Relaxed surfaces of Th2GeSe (I41/amd)

Miller indices refer to the conventional cell with roughly a = 6.0 Å, c = 11.9 Å. A slab's termination, or an adsorbate's site, needn't be the most stable one. Unless it was free, the lattice is the bulk crystal's, which may come from another functional.

A (001) slab (6 Ge, 6 Se and 12 Th atoms), relaxed in r2SCAN+rVV10:
24
Lattice="5.9964 0 0 0 5.9964 0 0 0 30.7987" pbc="T T F"
Se 0 1.499 7.732
Ge 2.998 4.497 7.668
Th 2.998 1.499 8.035
Th 0 4.497 8.062
Th 2.998 4.497 10.785
Th 0 1.499 10.893
Ge 2.998 1.499 10.907
Se 0 4.497 10.95
Th 2.998 1.499 13.836
Ge 0 1.499 13.909
Th 0 4.497 13.937
Se 2.998 4.497 13.875
Th 0 1.499 16.861
Se 2.998 1.499 16.923
Ge 0 4.497 16.89
Th 2.998 4.497 16.962
Se 0 1.499 19.849
Th 0 4.497 19.906
Ge 2.998 4.497 19.891
Th 2.998 1.499 20.014
Th 0 1.499 22.736
Th 2.998 4.497 22.764
Ge 2.998 1.499 23.131
Se 0 4.497 23.066

A (100) slab (8 Ge, 8 Se and 16 Th atoms), relaxed in r2SCAN+rVV10:
32
Lattice="5.9964 0 0 0 12.0561 0 0 0 24.6146" pbc="T T F"
Se 1.499 1.488 7.622
Se 4.497 10.568 7.622
Ge 4.497 4.515 7.667
Ge 1.499 7.541 7.667
Th 4.497 1.588 8.003
Th 1.499 4.577 7.977
Th 4.497 7.479 7.977
Th 1.499 10.468 8.003
Th 1.499 1.463 10.728
Th 4.497 10.593 10.728
Th 4.497 4.479 10.775
Th 1.499 7.577 10.775
Ge 4.497 1.507 10.871
Se 1.499 4.516 10.896
Se 4.497 7.54 10.896
Ge 1.499 10.549 10.871
Se 1.499 1.512 13.718
Ge 4.497 4.521 13.743
Ge 1.499 7.535 13.743
Se 4.497 10.544 13.718
Th 4.497 1.549 13.84
Th 1.499 10.507 13.84
Th 1.499 4.565 13.887
Th 4.497 7.491 13.887
Th 1.499 1.451 16.637
Th 4.497 4.44 16.611
Th 1.499 7.616 16.611
Th 4.497 10.605 16.637
Ge 4.497 1.513 16.948
Ge 1.499 10.543 16.948
Se 1.499 4.54 16.992
Se 4.497 7.516 16.992

A (101) slab (6 Ge, 6 Se and 12 Th atoms), relaxed in r2SCAN+rVV10:
24
Lattice="5.9964 0 0 -2.9982 6.7325 0 0 0 30.3847" pbc="T T F"
Se 4.497 0.098 7.741
Th 1.499 0.135 8.082
Ge 1.499 2.791 8.995
Th 4.497 2.67 9.325
Th 1.499 5.384 10.441
Ge -1.499 5.393 10.508
Th 1.499 1.348 11.789
Se 4.497 1.364 11.892
Th -1.499 4.132 13.198
Se 1.499 4.071 13.176
Ge 1.499 0.048 14.527
Th 4.497 0.085 14.544
Th 1.499 2.698 15.841
Ge 4.497 2.735 15.858
Th -1.499 5.384 17.187
Se 1.499 5.444 17.209
Se 1.499 1.419 18.492
Th 4.497 1.435 18.595
Ge -1.499 4.122 19.877
Th 1.499 4.132 19.944
Th 1.499 0.113 21.06
Ge 1.499 6.725 21.389
Th 4.497 2.648 22.303
Se 1.499 2.685 22.644

A (105) slab (10 Ge, 10 Se and 20 Th atoms), relaxed in r2SCAN+rVV10:
40
Lattice="5.9964 0 0 -2.9982 16.1576 0 0 0 26.2463" pbc="T T F"
Se 1.499 2.735 7.747
Th 4.497 2.609 8.071
Ge -1.499 9.377 8.31
Th 1.499 9.369 8.59
Ge 1.499 16.027 8.736
Th 1.499 0.088 9.169
Se 1.499 6.632 9.409
Th 4.497 6.796 9.693
Se -1.499 13.402 9.983
Th 1.499 13.477 10.221
Th 1.499 3.909 10.627
Ge 4.497 3.964 10.557
Th -1.499 10.607 11.045
Ge 1.499 10.646 11.135
Th 4.497 1.128 11.606
Se 1.499 1.191 11.858
Th 1.499 7.856 12.317
Se 4.497 7.882 12.381
Ge 1.499 14.544 12.885
Th -1.499 14.554 12.892
Ge 1.499 5.046 13.361
Th 4.497 5.036 13.355
Se -1.499 11.707 13.865
Th 1.499 11.734 13.929
Se 4.497 2.241 14.388
Th 1.499 2.304 14.64
Ge 1.499 8.943 15.111
Th -1.499 8.983 15.202
Th 1.499 15.681 15.62
Ge -1.499 15.625 15.689
Th 1.499 6.112 16.026
Se 4.497 6.188 16.264
Th -1.499 12.793 16.553
Se 1.499 12.957 16.837
Th 4.497 3.344 17.077
Ge 1.499 3.563 17.51
Th 1.499 10.221 17.657
Ge -1.499 10.213 17.936
Th 1.499 0.823 18.176
Se 4.497 0.697 18.5
